Relaxed surfaces of SrNb2O4 (Pbcm)

Miller indices refer to the conventional cell with roughly a = 5.1 Å, b = 12.6 Å, c = 5.9 Å. A slab's termination, or an adsorbate's site, needn't be the most stable one. Unless it was free, the lattice is the bulk crystal's, which may come from another functional.

A (001) slab (16 Nb, 32 O and 8 Sr atoms), relaxed in r2SCAN:
56
Lattice="5.0692 0 0 0 12.4896 0 0 0 27.157" pbc="T T F"
O 0.233 8.044 7.689
O 0.173 10.737 7.757
Nb 1.577 9.426 7.852
Sr 4.132 0.007 8.953
O 2.284 4.268 9.064
Sr 0.97 6.297 9.082
Nb 4.233 9.315 9.084
O 2.583 8.064 9.165
O 2.608 10.62 9.213
O 2.239 1.492 9.297
Nb 0.985 2.9 9.33
Nb 3.355 3.039 10.591
O 4.991 4.355 10.556
O 0.026 8.015 10.639
O 0.018 10.664 10.598
O 4.98 1.753 10.75
Nb 1.746 9.342 10.653
O 2.494 4.391 12.039
O 2.497 1.863 12.133
Nb 0.792 3.142 12.133
Sr 4.079 6.181 12.072
O 2.586 8.078 12.124
Nb 4.264 9.377 12.086
O 2.587 10.625 12.118
Sr 1.016 12.42 12.059
O 5.029 1.818 13.581
Nb 3.324 3.139 13.569
O 5.028 4.457 13.596
O 0.041 8.033 13.561
Nb 1.745 9.351 13.588
O 0.04 10.671 13.576
O 2.482 1.864 15.039
O 2.483 4.411 15.033
Nb 4.278 9.348 15.024
O 2.572 10.626 15.024
Sr 4.053 0.069 15.098
Nb 0.805 3.112 15.071
Sr 0.991 6.308 15.085
O 2.576 8.099 15.118
O 0.089 10.737 16.407
Nb 3.323 3.148 16.504
O 5.044 4.475 16.518
O 5.052 1.825 16.559
O 0.078 8.135 16.601
Nb 1.714 9.45 16.566
Nb 4.084 9.589 17.827
O 2.461 1.869 17.944
O 2.83 10.998 17.86
O 2.487 4.426 17.992
Nb 0.836 3.174 18.073
Sr 4.1 6.192 18.075
O 2.785 8.221 18.093
Sr 0.937 12.483 18.204
Nb 3.493 3.063 19.305
O 4.896 1.752 19.4
O 4.837 4.446 19.468

A (001) slab (16 Nb, 32 O and 8 Sr atoms), relaxed in r2SCAN with the first 28 atoms held:
56
Lattice="5.0692 0 0 0 12.4896 0 0 0 25.669" pbc="T T F"
O 5.022 4.435 10.627
O 0.047 10.68 10.627
O 5.022 1.81 10.676
Nb 3.319 3.122 10.651
O 0.047 8.055 10.676
Nb 1.75 9.367 10.651
O 2.475 1.869 12.115
Nb 0.797 3.157 12.115
O 2.475 4.413 12.115
Sr 4.057 6.199 12.115
O 2.594 8.114 12.115
Nb 4.272 9.401 12.115
O 2.594 10.658 12.115
Sr 1.013 12.444 12.115
O 5.022 1.81 13.554
Nb 3.319 3.122 13.578
O 5.022 4.435 13.603
O 0.047 8.055 13.554
Nb 1.75 9.367 13.578
O 0.047 10.68 13.603
Sr 4.057 0.045 15.042
O 2.475 1.831 15.042
Nb 0.797 3.088 15.042
O 2.475 4.376 15.042
Sr 1.013 6.29 15.042
O 2.594 8.076 15.042
Nb 4.272 9.333 15.042
O 2.594 10.62 15.042
O 4.862 1.896 7.699
O 0.208 8.141 7.699
Nb 3.486 3.224 7.84
O 4.908 4.492 7.81
Nb 1.583 9.469 7.84
O 0.161 10.737 7.81
Sr 4.178 0.054 9.017
Sr 0.891 6.299 9.017
O 2.487 1.872 9.134
Nb 0.817 3.105 9.13
O 2.582 8.116 9.134
Nb 4.252 9.35 9.13
O 2.459 4.401 9.204
O 2.61 10.646 9.204
O 4.959 4.485 16.411
O 0.11 10.73 16.411
O 4.99 1.839 16.605
Nb 3.335 3.166 16.571
O 0.08 8.084 16.605
Nb 1.734 9.411 16.571
Nb 0.922 3.306 17.836
O 2.204 4.717 17.84
Nb 4.147 9.551 17.836
O 2.865 10.962 17.84
O 2.259 1.947 18.078
Sr 4.016 6.162 18.092
O 2.81 8.192 18.078
Sr 1.053 12.407 18.092

A (001) slab (24 Nb, 48 O and 12 Sr atoms), relaxed in r2SCAN with the first 34 atoms held:
84
Lattice="5.0692 0 0 0 12.4896 0 0 0 33.011" pbc="T T F"
O 5.022 1.81 13.554
Nb 3.319 3.122 13.578
O 5.022 4.435 13.603
O 0.047 8.055 13.554
Nb 1.75 9.367 13.578
O 0.047 10.68 13.603
Sr 4.057 0.045 15.042
O 2.475 1.831 15.042
Nb 0.797 3.088 15.042
O 2.475 4.376 15.042
Sr 1.013 6.29 15.042
O 2.594 8.076 15.042
Nb 4.272 9.333 15.042
O 2.594 10.62 15.042
O 5.022 1.81 16.53
Nb 3.319 3.122 16.506
O 5.022 4.435 16.481
O 0.047 8.055 16.53
Nb 1.75 9.367 16.506
O 0.047 10.68 16.481
O 2.475 1.869 17.969
Nb 0.797 3.157 17.969
O 2.475 4.413 17.969
Sr 4.057 6.199 17.969
O 2.594 8.114 17.969
Nb 4.272 9.401 17.969
O 2.594 10.658 17.969
Sr 1.013 12.444 17.969
O 5.022 1.81 19.408
Nb 3.319 3.122 19.433
O 0.047 8.055 19.408
Nb 1.75 9.367 19.433
O 5.022 4.435 19.457
O 0.047 10.68 19.457
O 0.234 8.05 7.692
Nb 1.579 9.429 7.843
O 0.173 10.734 7.754
Sr 4.127 0.025 8.935
O 2.284 4.274 9.069
Sr 0.974 6.301 9.086
Nb 4.24 9.322 9.089
O 2.586 8.074 9.159
O 2.613 10.625 9.198
O 2.236 1.503 9.299
Nb 0.976 2.909 9.325
Nb 3.35 3.046 10.588
O 4.989 4.365 10.556
O 0.031 8.026 10.638
O 0.021 10.676 10.588
O 4.976 1.757 10.74
Nb 1.75 9.356 10.651
Sr 1.013 12.425 12.038
O 2.494 1.86 12.131
Nb 0.791 3.141 12.123
O 2.49 4.395 12.055
Sr 4.075 6.19 12.075
O 2.59 8.093 12.113
Nb 4.271 9.393 12.09
O 2.597 10.648 12.11
O 2.472 1.841 20.901
Nb 0.798 3.097 20.921
O 2.479 4.396 20.898
Sr 0.994 6.3 20.936
Nb 4.278 9.349 20.888
O 2.575 10.63 20.881
Sr 4.056 0.065 20.973
O 2.579 8.095 20.956
O 0.093 10.733 22.271
O 5.048 1.814 22.423
Nb 3.319 3.134 22.36
O 5.038 4.464 22.373
Nb 1.719 9.444 22.423
O 0.081 8.125 22.455
Nb 4.093 9.581 23.686
O 2.833 10.987 23.712
O 2.457 1.864 23.813
Nb 0.829 3.168 23.922
O 2.483 4.416 23.852
Sr 4.096 6.189 23.925
O 2.785 8.216 23.942
Sr 0.942 12.465 24.076
Nb 3.491 3.06 25.168
O 4.896 1.755 25.257
O 4.835 4.44 25.319
